Relaxed structures from a DFT study of interstitial O in amorphous In-Ga-Zn oxide (In:Ga:Zn = 1:1:4)

They can include metastable forms and reference structures, such as a clean host or a free molecule. Learned potentials proposed many of the starting structures, and made any amorphous part.

A periodic cell (Ga12In12O85Zn48), relaxed in r2SCAN:
157
Lattice="12.5209 0 0 0 12.5209 0 0 0 12.5209" pbc="T T T"
Zn 11.9 8.051 0.185
Zn 11.237 2.009 0.26
Ga 7.142 7.365 0.338
Zn 7.664 10.547 0.266
O 3.055 3.673 0.352
O 8.515 8.832 0.465
O 5.312 1.184 0.581
In 9.82 5.252 0.646
Ga 3.652 1.926 0.692
O 5.867 5.653 0.65
O 5.72 8.481 0.72
In 2.123 9.398 0.998
O 0.411 2.668 1.137
O 8.269 3.829 1.062
In 1.142 0.491 1.296
O 0.742 5.432 1.276
O 8.268 6.482 1.632
In 9.281 0.049 1.942
O 12.484 8.625 1.914
O 10.454 1.781 2.038
O 1.986 11.2 2.018
O 10.963 11.311 1.968
O 7.461 11.376 1.989
Zn 6.299 0.475 2.051
Ga 12.395 4.145 2.244
O 2.877 1.4 2.294
O 2.931 8.004 2.31
In 6.767 4.894 2.387
Zn 1.323 6.888 2.416
Zn 8.733 8.176 2.396
O 10.66 4.764 2.553
In 4.955 8.393 2.72
Zn 9.019 2.966 2.79
O 7.876 1.304 2.94
Ga 11.458 9.826 2.855
Zn 3.386 11.716 3.235
O 5.15 3.625 3.26
O 0.466 0.645 3.442
O 7.003 8.699 3.372
O 5.03 0.279 3.605
O 5.577 6.472 3.602
O 9.783 9.302 3.566
Zn 7.897 10.363 3.571
Zn 1.87 2.13 3.73
Zn 11.436 1.723 3.851
O 0.372 3.363 3.86
O 8.111 4.404 3.9
O 0.466 6.54 4.091
Ga 4.982 2.046 4.171
Zn 9.805 5.467 4.211
O 4.451 10.05 4.188
Zn 4.409 5.118 4.377
O 12.448 10.087 4.382
Ga 0.624 11.761 4.649
O 9.876 2.139 4.834
Zn 6.942 7.389 4.784
Zn 8.255 0.961 4.866
O 8.905 7.046 5.024
Zn 0.403 8.243 4.958
Zn 5.64 11.43 4.977
O 7.58 11.465 5.048
O 2.425 11.707 5.086
O 3.331 2.112 5.214
O 6.453 2.081 5.332
In 0.44 4.872 5.337
O 2.691 4.942 5.322
Zn 7 3.964 5.448
Zn 10.032 8.679 5.416
Zn 3.151 9.872 5.723
O 10.903 4.943 5.832
O 12.096 0.017 5.961
O 5.375 4.817 6.087
O 1.97 8.41 6.079
Zn 3.236 0.392 6.403
Zn 9.916 3.306 6.368
Ga 2.805 3.436 6.433
O 11.514 7.978 6.358
Zn 2.567 6.62 6.464
O 5.14 -0.001 6.672
Zn 8.386 6.249 6.745
O 0.934 3.122 6.775
O 6.764 7.475 6.837
O 8.226 0.642 6.911
O 8.252 4.349 6.852
Zn 8.174 11.161 6.909
Ga 6.466 1.253 7.011
O 9.944 10.26 7.034
Zn 0.373 1.316 7.307
O 0.89 5.876 7.283
Ga 5.516 6.148 7.328
Ga 11.5 11.323 7.266
In 11.245 6.262 7.535
O 3.978 7.014 7.637
O 0.384 10.324 7.715
O 3.529 10.393 7.658
Zn 0.732 8.425 7.79
O 2.174 0.702 8.001
O 6.739 10.58 8.086
O 9.862 2.705 8.235
O 3.212 3.648 8.187
Zn 9.671 0.823 8.271
O 9.316 6.78 8.326
O 6.343 2.408 8.364
Zn 1.916 11.233 8.441
Zn 5.001 11.446 8.419
O 11.611 0.292 8.502
Zn 6.882 8.656 8.505
Zn 10.111 8.784 8.516
Zn 7.958 3.418 8.562
Zn 3.716 8.67 8.636
In 1.153 4.352 8.796
Zn 5.075 3.758 8.881
O 6.173 5.434 8.923
O 11.575 4.89 9.097
O 11.744 7.866 9.124
O 1.947 8.457 9.377
O 8.978 12.126 9.553
Zn 8.241 5.999 9.738
O 8.579 9.069 9.657
O 5.335 8.605 9.768
In 2.901 1.682 9.856
Zn 7.666 10.799 9.851
O 4.336 0.003 9.96
In 10.515 3.457 10.112
O 1.051 2.719 10.199
O 8.527 4.173 10.333
O 1.239 11.392 10.277
Zn 12.328 0.303 10.384
Zn 5.543 6.729 10.368
O 4.394 3.002 10.539
Zn 11.842 6.39 10.456
Zn 0.54 9.495 10.451
O 1.119 5.539 10.637
Zn 2.271 7.144 10.807
O 10.522 1.567 10.964
O 3.869 6.12 11.011
Ga 8.944 0.601 11.067
O 7.35 6.943 11.113
O 7.41 1.541 11.242
Zn 5.767 0.469 11.3
Zn 9.509 8.546 11.308
Zn 2.942 11.663 11.285
O 6.472 11.042 11.36
O 11.265 9.577 11.477
Zn 5.195 9.493 11.575
Ga 4.146 4.456 11.651
Zn 7.484 3.321 11.885
O 10.566 6.842 11.907
O 2.57 0.932 12.031
O 1.197 8.281 12.004
In 1.017 4.023 12.113
O 11.196 4.027 12.059
O 5.938 4.582 12.156
O 3.518 10.133 12.166
O 12.231 0.185 12.354
O 9.216 11.932 12.445
Zn 11.077 11.144 12.507

A periodic cell (Ga12In12O85Zn48), relaxed in HSE06:
157
Lattice="12.5209 0 0 0 12.5209 0 0 0 12.5209" pbc="T T T"
Zn 11.08 11.153 0.003
Zn 11.913 8.067 0.187
Zn 11.242 2.021 0.257
O 3.052 3.664 0.333
Ga 7.146 7.36 0.323
Zn 7.673 10.551 0.273
O 8.513 8.828 0.452
O 5.3 1.175 0.588
O 5.878 5.621 0.643
Ga 3.648 1.925 0.694
In 9.829 5.257 0.65
O 5.727 8.465 0.724
O 8.278 3.847 1.049
In 2.146 9.405 1.004
O 0.408 2.681 1.13
In 1.148 0.495 1.298
O 0.768 5.43 1.276
O 8.263 6.483 1.617
In 9.281 0.052 1.934
O 12.473 8.624 1.927
O 10.444 1.782 2.03
O 1.989 11.205 2.002
O 10.939 11.303 1.982
O 7.476 11.378 1.993
Zn 6.295 0.467 2.059
Ga 12.405 4.159 2.236
O 2.857 1.413 2.284
O 2.943 8.017 2.31
In 6.769 4.905 2.384
Zn 1.322 6.898 2.42
Zn 8.708 8.182 2.382
O 10.678 4.787 2.539
In 4.961 8.384 2.71
Zn 8.993 2.954 2.759
O 7.885 1.289 2.936
Ga 11.452 9.824 2.861
O 5.161 3.62 3.263
Zn 3.38 11.687 3.251
O 0.46 0.642 3.445
O 6.993 8.707 3.373
O 5.015 0.287 3.604
O 5.577 6.476 3.582
O 9.778 9.292 3.562
Zn 7.901 10.363 3.576
Zn 1.861 2.128 3.73
Zn 11.432 1.745 3.825
O 0.37 3.377 3.852
O 8.109 4.392 3.876
O 0.484 6.544 4.104
Ga 4.975 2.049 4.177
Zn 9.802 5.445 4.209
O 4.447 10.046 4.189
Zn 4.41 5.114 4.363
O 12.446 10.089 4.379
Ga 0.617 11.761 4.65
O 9.886 2.123 4.847
Zn 6.933 7.39 4.779
Zn 8.261 0.963 4.869
O 8.891 7.026 5.008
Zn 0.395 8.244 4.981
Zn 5.634 11.441 4.976
O 7.574 11.464 5.05
O 2.415 11.702 5.093
O 3.326 2.117 5.216
O 6.448 2.075 5.329
In 0.436 4.876 5.331
O 2.687 4.943 5.311
Zn 7 3.956 5.434
Zn 10.025 8.643 5.394
Zn 3.146 9.866 5.733
O 10.91 4.945 5.834
O 12.118 12.513 5.985
O 5.395 4.85 6.059
O 1.952 8.414 6.105
Zn 3.236 0.394 6.404
Zn 9.921 3.305 6.37
Ga 2.778 3.443 6.422
O 11.491 7.966 6.364
Zn 2.554 6.615 6.468
O 5.139 0.003 6.677
Zn 8.386 6.246 6.741
O 0.924 3.116 6.764
O 8.253 4.346 6.831
O 6.773 7.479 6.834
O 8.221 0.642 6.916
Zn 8.173 11.165 6.909
Ga 6.467 1.252 7.006
O 9.946 10.271 7.046
Zn 0.38 1.308 7.316
O 0.885 5.853 7.279
Ga 5.518 6.16 7.314
Ga 11.501 11.317 7.285
In 11.254 6.247 7.542
O 3.989 7.04 7.597
O 3.522 10.4 7.666
Zn 0.729 8.422 7.817
O 0.355 10.316 7.798
O 2.185 0.711 8.012
O 6.745 10.585 8.096
O 9.855 2.707 8.241
O 3.196 3.689 8.16
Zn 9.671 0.827 8.278
O 6.337 2.418 8.343
O 9.325 6.758 8.316
Zn 1.911 11.243 8.449
Zn 5 11.447 8.419
O 11.61 0.293 8.509
Zn 7.955 3.422 8.543
Zn 6.874 8.664 8.506
Zn 10.117 8.769 8.495
Zn 3.708 8.668 8.632
In 1.156 4.345 8.799
Zn 5.057 3.757 8.853
O 6.156 5.438 8.904
O 11.582 4.866 9.093
O 11.737 7.827 9.114
O 1.951 8.45 9.396
O 8.971 12.144 9.565
Zn 8.238 6.004 9.734
O 8.596 9.054 9.656
O 5.328 8.603 9.766
Zn 7.69 10.789 9.85
In 2.902 1.671 9.878
O 4.339 0.007 9.97
In 10.502 3.461 10.112
O 1.075 2.722 10.198
O 8.525 4.176 10.317
O 1.257 11.408 10.294
Zn 12.338 0.306 10.392
Zn 5.528 6.723 10.351
O 4.374 3.014 10.513
Zn 11.835 6.367 10.457
Zn 0.571 9.515 10.469
O 1.117 5.525 10.639
Zn 2.261 7.134 10.825
O 10.517 1.581 10.969
O 3.865 6.113 11.019
Ga 8.945 0.611 11.075
O 7.331 6.929 11.105
Zn 5.78 0.461 11.314
O 7.416 1.544 11.264
Zn 9.535 8.556 11.311
Zn 2.961 11.665 11.296
O 6.49 11.034 11.36
O 11.284 9.588 11.486
Ga 4.142 4.449 11.641
Zn 5.205 9.493 11.581
Zn 7.486 3.337 11.874
O 10.579 6.842 11.92
O 2.571 0.932 12.035
O 11.193 4.041 12.048
O 1.214 8.297 12.024
In 1.021 4.024 12.113
O 5.923 4.571 12.177
O 3.536 10.141 12.187
O 12.236 0.193 12.367
O 9.222 11.943 12.449

A periodic cell (Ga12In12O84Zn48), relaxed in r2SCAN:
156
Lattice="12.5209 0 0 0 12.5209 0 0 0 12.5209" pbc="T T T"
O 5.944 4.54 0.2
Ga 7.233 7.532 0.215
Zn 11.941 8.039 0.198
Zn 7.712 10.605 0.239
Zn 11.219 2.063 0.283
O 3.051 3.662 0.435
O 8.573 8.872 0.413
O 5.288 1.109 0.634
In 9.821 5.252 0.6
O 5.681 8.382 0.65
Ga 3.663 1.924 0.769
O 8.393 3.763 0.972
In 2.128 9.424 1.033
O 0.403 2.693 1.154
In 1.128 0.52 1.334
O 0.782 5.464 1.301
O 8.114 6.445 1.489
O 12.505 8.617 1.932
In 9.296 0.018 1.98
O 1.957 11.216 2.049
O 7.478 11.321 2.005
O 10.977 11.296 1.967
Zn 6.294 0.407 2.086
O 10.451 1.768 2.061
In 6.662 4.798 2.145
Ga 12.404 4.18 2.24
O 2.925 8.018 2.332
O 2.864 1.389 2.359
Zn 8.66 8.078 2.372
O 10.681 4.833 2.513
Zn 1.287 6.928 2.471
Zn 8.95 2.918 2.704
In 4.943 8.373 2.675
Ga 11.466 9.812 2.853
O 7.869 1.248 2.958
O 5.077 3.566 3.212
Zn 3.368 11.701 3.269
O 5.528 6.384 3.397
O 6.973 8.643 3.353
O 0.439 0.664 3.485
O 9.769 9.209 3.474
O 5.019 0.238 3.636
Zn 7.856 10.307 3.6
O 8.007 4.356 3.735
Zn 1.843 2.145 3.772
Zn 11.415 1.763 3.859
O 0.355 3.397 3.868
Ga 4.939 2.015 4.164
Zn 9.739 5.299 4.17
O 0.48 6.614 4.178
O 4.445 10.024 4.218
Zn 4.365 5.079 4.289
O 12.414 10.109 4.399
Zn 6.843 7.224 4.686
Ga 0.602 11.778 4.692
O 9.858 2.155 4.849
Zn 8.245 0.967 4.888
O 8.793 6.882 4.894
Zn 5.638 11.405 5.019
Zn 0.355 8.308 5.075
O 7.588 11.435 5.066
O 2.41 11.699 5.115
O 3.31 2.111 5.245
Zn 10.008 8.373 5.178
O 6.415 2.086 5.32
Zn 6.984 3.963 5.341
O 2.687 4.944 5.333
In 0.424 4.892 5.351
O 10.877 4.944 5.824
Zn 3.142 9.875 5.754
O 12.143 0.029 6.049
O 5.415 4.934 5.958
O 1.928 8.444 6.18
Zn 3.233 0.389 6.427
Zn 9.905 3.298 6.392
O 11.354 8.019 6.378
Ga 2.801 3.445 6.459
Zn 2.539 6.631 6.455
O 5.139 -0.001 6.69
Zn 8.338 6.225 6.71
O 0.934 3.151 6.803
O 8.21 4.322 6.787
O 6.749 7.489 6.78
O 8.204 0.679 6.921
Zn 8.198 11.194 6.933
Ga 6.441 1.285 7.012
O 9.962 10.426 7.234
O 0.866 5.895 7.293
Ga 5.496 6.172 7.287
Zn 0.407 1.349 7.364
Ga 11.538 11.376 7.388
In 11.224 6.257 7.547
O 3.952 7.013 7.64
O 3.539 10.412 7.689
O 0.395 10.332 7.841
Zn 0.768 8.432 7.921
O 2.213 0.739 8.043
O 6.75 10.586 8.098
O 3.22 3.669 8.214
Zn 9.667 0.835 8.304
O 9.822 2.724 8.254
O 9.278 6.778 8.27
O 6.288 2.443 8.359
Zn 10.128 8.817 8.422
Zn 5.021 11.466 8.445
Zn 7.919 3.433 8.535
Zn 6.885 8.659 8.469
Zn 1.946 11.283 8.486
O 11.646 0.378 8.582
Zn 3.718 8.681 8.631
In 1.146 4.351 8.812
O 6.147 5.468 8.886
Zn 5.064 3.808 8.963
O 11.57 4.879 9.104
O 11.726 7.824 9.097
O 1.996 8.451 9.472
O 8.941 12.19 9.603
Zn 8.222 6.029 9.69
O 8.601 9.039 9.656
O 5.343 8.605 9.754
Zn 7.71 10.786 9.845
In 2.969 1.74 9.913
O 4.359 0.035 9.992
In 10.456 3.493 10.133
O 1.078 2.7 10.221
O 8.461 4.201 10.313
Zn 5.478 6.728 10.34
O 1.3 11.448 10.333
Zn 12.419 0.42 10.424
Zn 11.865 6.38 10.462
Zn 0.649 9.568 10.534
O 4.444 3.093 10.643
O 1.144 5.543 10.64
Zn 2.322 7.114 10.888
O 10.484 1.629 11.017
Ga 8.911 0.671 11.111
O 7.268 6.836 11.1
O 3.922 6.107 11.199
Zn 9.637 8.611 11.249
Zn 5.78 0.468 11.338
O 7.368 1.587 11.282
O 6.487 11.027 11.352
Zn 2.988 11.711 11.351
O 11.349 9.612 11.498
Zn 5.183 9.505 11.55
Zn 7.33 3.404 11.873
Ga 4.313 4.472 11.907
O 10.584 6.875 11.905
O 11.252 4.081 12.032
O 1.238 8.285 12.044
O 2.58 0.966 12.078
In 1.069 4.031 12.128
O 3.553 10.172 12.231
O 12.236 0.238 12.371
Zn 11.099 11.195 12.495
O 9.227 11.969 12.463

A periodic cell (Ga12In12O85Zn48, charge -1, net moment 1 μB), relaxed in HSE06:
157
Lattice="12.5209 0 0 0 12.5209 0 0 0 12.5209" pbc="T T T"
Zn 7.789 10.635 0.137
Zn 11.215 11.274 0.051
O 5.818 4.035 0.158
O 8.686 8.961 0.177
Zn 11.291 2.082 0.254
Ga 4.324 5.145 0.341
Ga 7.436 7.644 0.256
Zn 11.908 8.134 0.262
O 3.095 3.79 0.399
O 5.35 1.027 0.46
In 9.916 5.303 0.603
O 5.819 8.452 0.601
O 8.481 3.796 0.824
In 2.321 9.654 0.93
O 0.49 2.792 1.145
In 1.392 0.808 1.272
O 0.92 5.546 1.381
O 8.134 6.47 1.549
In 9.282 0.005 1.948
In 6.8 4.639 1.947
O 7.474 11.304 1.904
O 2.043 11.415 1.934
Zn 6.283 0.37 1.969
O 10.473 1.757 1.998
O 4.971 5.849 1.955
O 10.895 11.233 2.003
O 12.126 8.342 2.135
Ga -0.001 4.258 2.255
O 2.863 8.242 2.265
O 10.773 4.867 2.485
Zn 1.238 7.119 2.486
In 4.886 7.897 2.45
Zn 9.004 2.906 2.649
O 3.127 1.591 2.731
O 7.863 1.272 2.819
Ga 11.195 9.708 2.898
Zn 8.355 7.521 3.163
Zn 3.284 12.117 3.208
O 5.346 3.615 3.406
Zn 7.677 10.173 3.435
O 0.513 0.738 3.463
O 6.676 8.477 3.487
O 5.114 0.12 3.585
O 8.07 4.385 3.63
O 9.52 9.229 3.589
Zn 11.438 1.788 3.775
O 0.346 3.474 3.903
Ga 4.779 1.946 3.963
Zn 1.856 2.273 3.96
Zn 4.337 5.166 3.952
Zn 9.831 5.275 4.179
O 12.33 10.123 4.324
O 4.403 7.025 4.427
O 1.034 6.763 4.45
Ga 0.592 11.775 4.577
Zn 8.183 0.937 4.789
O 9.845 2.099 4.769
O 8.985 6.923 4.884
O 7.663 11.413 4.918
O 2.417 11.713 5.042
Zn 6.851 3.849 5.126
Zn 0.229 8.4 5.14
O 4.795 9.888 5.062
Zn 5.719 11.533 5.13
O 6.376 1.948 5.224
O 2.705 4.827 5.234
Zn 5.726 8.242 5.271
O 3.44 2.17 5.374
Zn 9.901 8.669 5.392
In 0.568 4.801 5.55
Zn 2.771 6.878 5.647
O 10.955 4.897 5.777
Zn 3.139 10.02 5.929
O 12.163 12.44 6.003
O 5.224 4.634 6.18
O 1.846 8.597 6.207
Zn 9.883 3.285 6.289
Zn 3.21 0.474 6.395
Ga 3.585 3.73 6.428
O 11.32 7.957 6.393
Zn 8.169 6.242 6.495
O 8.124 4.313 6.562
O 5.099 0.04 6.778
Zn 8.171 11.168 6.804
O 8.159 0.633 6.891
O 6.575 7.41 6.863
Ga 6.42 1.327 6.976
O 0.676 3.175 6.963
O 9.944 10.29 7.016
Zn 0.295 1.349 7.298
Ga 11.549 11.261 7.316
O 0.795 6 7.355
Ga 5.309 6.076 7.351
O 3.767 7.007 7.363
In 11.132 6.156 7.515
O 0.342 10.149 7.872
O 3.452 10.342 7.854
O 2.097 0.64 7.964
Zn 0.73 8.13 8.002
O 6.762 10.505 8.012
O 9.158 6.677 8.122
Zn 9.655 0.822 8.21
O 9.787 2.722 8.168
O 3.256 3.6 8.228
O 6.288 2.512 8.3
Zn 10.094 8.703 8.305
Zn 7.92 3.508 8.364
Zn 5.016 11.378 8.403
O 11.601 0.254 8.501
Zn 6.827 8.597 8.49
Zn 1.845 11.223 8.501
Zn 3.628 8.518 8.617
In 1.132 4.336 8.723
O 5.911 5.465 8.986
O 11.541 4.858 9.122
O 11.599 7.739 9.123
Zn 5.075 3.721 9.233
O 9.055 12.105 9.531
In 2.911 1.697 9.63
O 1.932 8.376 9.552
O 8.605 8.94 9.561
Zn 8.249 6.111 9.717
O 5.291 8.49 9.726
Zn 7.787 10.736 9.715
O 4.349 12.506 9.883
In 10.427 3.467 10.083
O 1.122 2.723 10.19
O 8.453 4.217 10.175
O 1.274 11.504 10.346
Zn 12.371 0.431 10.419
Zn 11.865 6.312 10.467
Zn 5.482 6.682 10.508
O 1.181 5.555 10.628
Zn 0.671 9.604 10.559
O 4.408 2.675 10.664
O 10.581 1.596 10.919
Ga 9.007 0.617 11.017
Zn 5.866 0.417 11.146
O 7.472 1.546 11.101
Zn 2.266 7.15 11.06
Zn 9.771 8.672 11.132
O 7.287 6.67 11.246
O 6.57 11.006 11.208
Zn 3.028 11.855 11.281
Zn 5.27 9.508 11.487
O 11.419 9.694 11.514
O 3.947 6.372 11.591
Zn 7.397 3.363 11.71
O 10.64 6.88 11.904
O 11.273 4.058 11.994
O 3.629 10.257 12.04
O 2.667 1.081 12.112
In 1.151 4.026 12.053
O 1.232 8.425 12.19
O 12.345 0.325 12.434
O 9.31 12.015 12.428
Ga 4.11 2.276 12.481

A periodic cell (Ga12In12O85Zn48, charge -2), relaxed in r2SCAN:
157
Lattice="12.5209 0 0 0 12.5209 0 0 0 12.5209" pbc="T T T"
Zn 11.226 11.292 0.006
Zn 11.904 8.156 0.145
Zn 7.792 10.641 0.137
O 5.794 4.025 0.158
O 8.701 8.97 0.184
Zn 11.281 2.085 0.272
Ga 4.309 5.165 0.337
Ga 7.442 7.656 0.277
O 3.084 3.802 0.423
O 5.362 1.033 0.478
In 9.901 5.306 0.587
O 5.824 8.459 0.621
O 8.463 3.784 0.833
In 2.172 9.608 0.928
O 0.479 2.78 1.163
In 1.386 0.8 1.298
O 0.842 5.525 1.27
O 8.147 6.472 1.562
O 7.475 11.302 1.913
In 9.286 0.015 1.957
Zn 6.285 0.372 1.986
O 10.471 1.774 2.018
In 6.788 4.636 1.962
O 4.96 5.865 1.957
O 12.29 8.534 1.963
O 10.924 11.267 1.979
O 2.013 11.389 1.967
O 2.818 8.168 2.225
Ga 12.506 4.266 2.27
Zn 1.177 7.068 2.436
O 10.738 4.836 2.484
In 4.86 7.928 2.47
O 3.119 1.569 2.748
Zn 9.017 2.933 2.68
O 7.851 1.293 2.829
Ga 11.248 9.733 2.861
Zn 8.38 7.514 3.177
Zn 3.301 12.073 3.199
O 5.327 3.619 3.404
Zn 7.703 10.165 3.439
O 0.497 0.71 3.496
O 6.702 8.475 3.496
O 5.117 0.103 3.602
O 9.571 9.225 3.556
O 8.069 4.407 3.657
Zn 11.438 1.785 3.799
O 0.328 3.429 3.894
Zn 4.322 5.181 3.946
Ga 4.767 1.941 3.967
Zn 1.838 2.231 3.993
Zn 9.866 5.305 4.185
O 0.584 6.572 4.204
O 12.34 10.069 4.338
O 4.437 7.032 4.452
Ga 0.604 11.725 4.59
Zn 8.172 0.934 4.791
O 9.834 2.092 4.781
O 9.031 6.956 4.899
O 7.67 11.405 4.921
O 2.438 11.694 5.038
Zn 6.834 3.866 5.136
Zn 0.285 8.265 5.062
O 4.787 9.867 5.062
Zn 5.719 11.504 5.147
O 6.368 1.958 5.224
O 2.71 4.909 5.232
Zn 5.767 8.251 5.291
O 3.424 2.185 5.378
Zn 9.991 8.717 5.373
In 0.543 4.85 5.481
O 10.912 4.875 5.804
Zn 2.889 6.903 5.776
Zn 3.096 9.955 5.923
O 1.863 8.505 6.148
O 12.217 12.384 6.05
O 5.219 4.618 6.201
Zn 9.845 3.286 6.298
Zn 3.21 0.455 6.383
Ga 3.543 3.756 6.43
O 11.355 7.998 6.435
Zn 8.218 6.251 6.495
O 8.089 4.326 6.585
O 5.101 0.037 6.777
Zn 8.186 11.166 6.813
O 8.153 0.638 6.886
O 0.729 3.171 6.9
O 6.613 7.408 6.872
Ga 6.411 1.337 6.982
O 9.959 10.318 7.032
Zn 0.309 1.365 7.277
O 0.811 5.988 7.327
Ga 5.381 6.044 7.385
Ga 11.557 11.288 7.414
In 11.155 6.168 7.519
O 3.843 6.962 7.503
Zn 0.803 8.149 7.885
O 3.468 10.353 7.852
O 2.108 0.637 7.951
O 6.761 10.505 8.004
O 9.172 6.669 8.146
O 0.262 10.166 8.137
Zn 9.648 0.838 8.203
O 9.742 2.74 8.175
O 3.254 3.606 8.246
O 6.271 2.505 8.325
Zn 10.151 8.719 8.306
Zn 7.883 3.54 8.395
Zn 5.023 11.38 8.412
O 11.596 0.346 8.514
Zn 6.855 8.592 8.495
Zn 1.877 11.229 8.522
Zn 3.678 8.546 8.632
In 1.141 4.312 8.695
O 5.996 5.43 9.023
O 11.56 4.845 9.116
O 11.647 7.742 9.132
Zn 5.059 3.724 9.257
O 1.956 8.38 9.484
O 8.613 8.956 9.532
O 9.046 12.107 9.519
In 2.9 1.645 9.665
Zn 8.249 6.115 9.727
Zn 7.771 10.743 9.719
O 5.333 8.508 9.761
O 4.357 12.479 9.914
In 10.425 3.469 10.082
O 1.049 2.628 10.183
O 8.447 4.22 10.21
Zn 0.566 9.627 10.35
Zn 12.462 0.574 10.426
O 1.306 11.573 10.364
Zn 11.899 6.314 10.453
Zn 5.502 6.687 10.511
O 1.212 5.524 10.586
O 4.391 2.677 10.679
O 10.57 1.604 10.944
Ga 9.003 0.621 11.011
Zn 2.276 7.162 10.973
O 7.456 1.546 11.098
Zn 9.746 8.68 11.106
Zn 5.859 0.412 11.16
O 6.562 11.003 11.22
O 7.301 6.666 11.271
Zn 3.026 11.822 11.341
O 11.379 9.735 11.435
Zn 5.245 9.51 11.521
O 3.946 6.376 11.561
Zn 7.381 3.361 11.717
O 10.625 6.885 11.863
O 11.27 4.06 11.994
O 1.206 8.427 12.044
O 2.683 1.083 12.134
In 1.125 4.039 12.07
O 3.633 10.254 12.155
O 12.345 0.344 12.44
O 9.302 12.016 12.426
Ga 4.119 2.292 12.509

A periodic cell (Ga12In12O85Zn48, charge -2), relaxed in HSE06:
157
Lattice="12.5209 0 0 0 12.5209 0 0 0 12.5209" pbc="T T T"
Zn 11.224 11.295 0.013
Zn 7.804 10.642 0.141
O 5.82 4.055 0.158
Zn 11.907 8.175 0.166
O 8.688 8.962 0.17
Zn 11.287 2.094 0.268
Ga 4.32 5.157 0.335
Ga 7.438 7.648 0.267
O 3.097 3.797 0.413
O 5.362 1.048 0.474
In 9.921 5.311 0.596
O 5.821 8.445 0.618
O 8.479 3.806 0.831
In 2.259 9.624 0.907
O 0.488 2.782 1.157
In 1.383 0.796 1.291
O 0.872 5.514 1.288
O 8.142 6.476 1.556
In 9.289 0.012 1.948
O 7.48 11.306 1.91
O 2.03 11.392 1.933
Zn 6.282 0.37 1.984
O 10.468 1.766 2.01
In 6.795 4.648 1.954
O 4.964 5.855 1.956
O 12.174 8.431 2.018
O 10.9 11.245 1.982
O 2.83 8.188 2.22
Ga 12.516 4.263 2.266
Zn 1.164 7.083 2.445
O 10.758 4.849 2.479
In 4.86 7.905 2.46
Zn 9.002 2.919 2.656
O 7.865 1.276 2.82
O 3.108 1.573 2.75
Ga 11.221 9.719 2.87
Zn 8.357 7.528 3.171
Zn 3.278 12.09 3.208
O 5.327 3.618 3.409
Zn 7.687 10.174 3.442
O 0.493 0.699 3.496
O 6.677 8.483 3.487
O 5.107 0.115 3.594
O 8.064 4.395 3.637
O 9.542 9.235 3.572
Zn 11.436 1.79 3.784
O 0.327 3.435 3.892
Zn 4.306 5.174 3.945
Ga 4.759 1.945 3.968
Zn 1.829 2.227 3.995
Zn 9.859 5.291 4.18
O 0.68 6.587 4.253
O 12.339 10.068 4.319
O 4.419 7.029 4.435
Ga 0.593 11.72 4.596
Zn 8.175 0.936 4.791
O 9.841 2.083 4.786
O 9.015 6.938 4.879
O 7.658 11.411 4.926
O 2.426 11.694 5.037
Zn 6.829 3.859 5.126
Zn 0.284 8.278 5.088
O 4.786 9.877 5.091
Zn 5.708 11.517 5.145
O 6.367 1.952 5.221
O 2.706 4.886 5.233
Zn 5.74 8.246 5.282
O 3.424 2.181 5.38
Zn 9.971 8.682 5.365
In 0.545 4.844 5.487
O 10.921 4.882 5.802
Zn 2.855 6.903 5.751
Zn 3.093 9.96 5.941
O 12.225 12.367 6.063
O 5.213 4.622 6.203
O 1.853 8.519 6.18
Zn 9.851 3.29 6.295
Zn 3.212 0.454 6.381
Ga 3.547 3.753 6.427
O 11.335 7.987 6.432
Zn 8.215 6.248 6.495
O 8.089 4.323 6.567
O 5.102 0.047 6.781
Zn 8.189 11.176 6.812
O 8.153 0.643 6.891
O 0.713 3.168 6.906
O 6.608 7.405 6.865
Ga 6.416 1.338 6.976
O 9.963 10.329 7.046
Zn 0.313 1.356 7.285
O 0.803 5.966 7.334
Ga 5.367 6.054 7.376
Ga 11.556 11.287 7.429
In 11.163 6.161 7.523
O 3.839 6.98 7.472
Zn 0.804 8.148 7.913
O 3.462 10.36 7.869
O 2.116 0.641 7.954
O 6.769 10.514 8.012
O 9.182 6.653 8.136
Zn 9.652 0.846 8.21
O 9.748 2.746 8.177
O 3.244 3.599 8.236
O 0.25 10.167 8.164
O 6.277 2.507 8.314
Zn 10.162 8.712 8.293
Zn 7.892 3.535 8.379
Zn 5.021 11.385 8.407
O 11.598 0.344 8.518
Zn 6.848 8.602 8.485
Zn 1.868 11.236 8.529
Zn 3.664 8.543 8.632
In 1.127 4.298 8.694
O 5.97 5.437 9.011
O 11.559 4.831 9.117
O 11.646 7.718 9.124
Zn 5.059 3.719 9.238
O 1.956 8.375 9.514
O 8.627 8.946 9.525
O 9.045 12.124 9.527
In 2.915 1.665 9.639
Zn 8.255 6.113 9.723
Zn 7.798 10.736 9.712
O 5.33 8.504 9.751
O 4.364 12.506 9.908
In 10.417 3.474 10.085
O 1.07 2.622 10.178
O 8.45 4.222 10.198
Zn 12.484 0.592 10.431
Zn 0.576 9.637 10.37
O 1.31 11.575 10.373
Zn 11.892 6.296 10.454
Zn 5.492 6.684 10.505
O 1.209 5.508 10.595
O 4.377 2.691 10.675
O 10.566 1.621 10.944
Ga 9.008 0.628 11.016
Zn 2.261 7.154 11.003
O 7.467 1.551 11.11
Zn 9.754 8.668 11.109
Zn 5.874 0.411 11.166
O 6.585 11.005 11.214
O 7.297 6.68 11.253
Zn 3.037 11.842 11.32
Zn 5.274 9.511 11.508
O 11.386 9.727 11.451
O 3.945 6.372 11.572
Zn 7.396 3.367 11.72
O 10.634 6.877 11.872
O 11.274 4.067 11.992
O 2.675 1.08 12.145
In 1.138 4.043 12.08
O 1.219 8.447 12.091
O 3.669 10.278 12.127
O 12.343 0.348 12.443
O 9.307 12.025 12.427
Ga 4.103 2.279 12.494
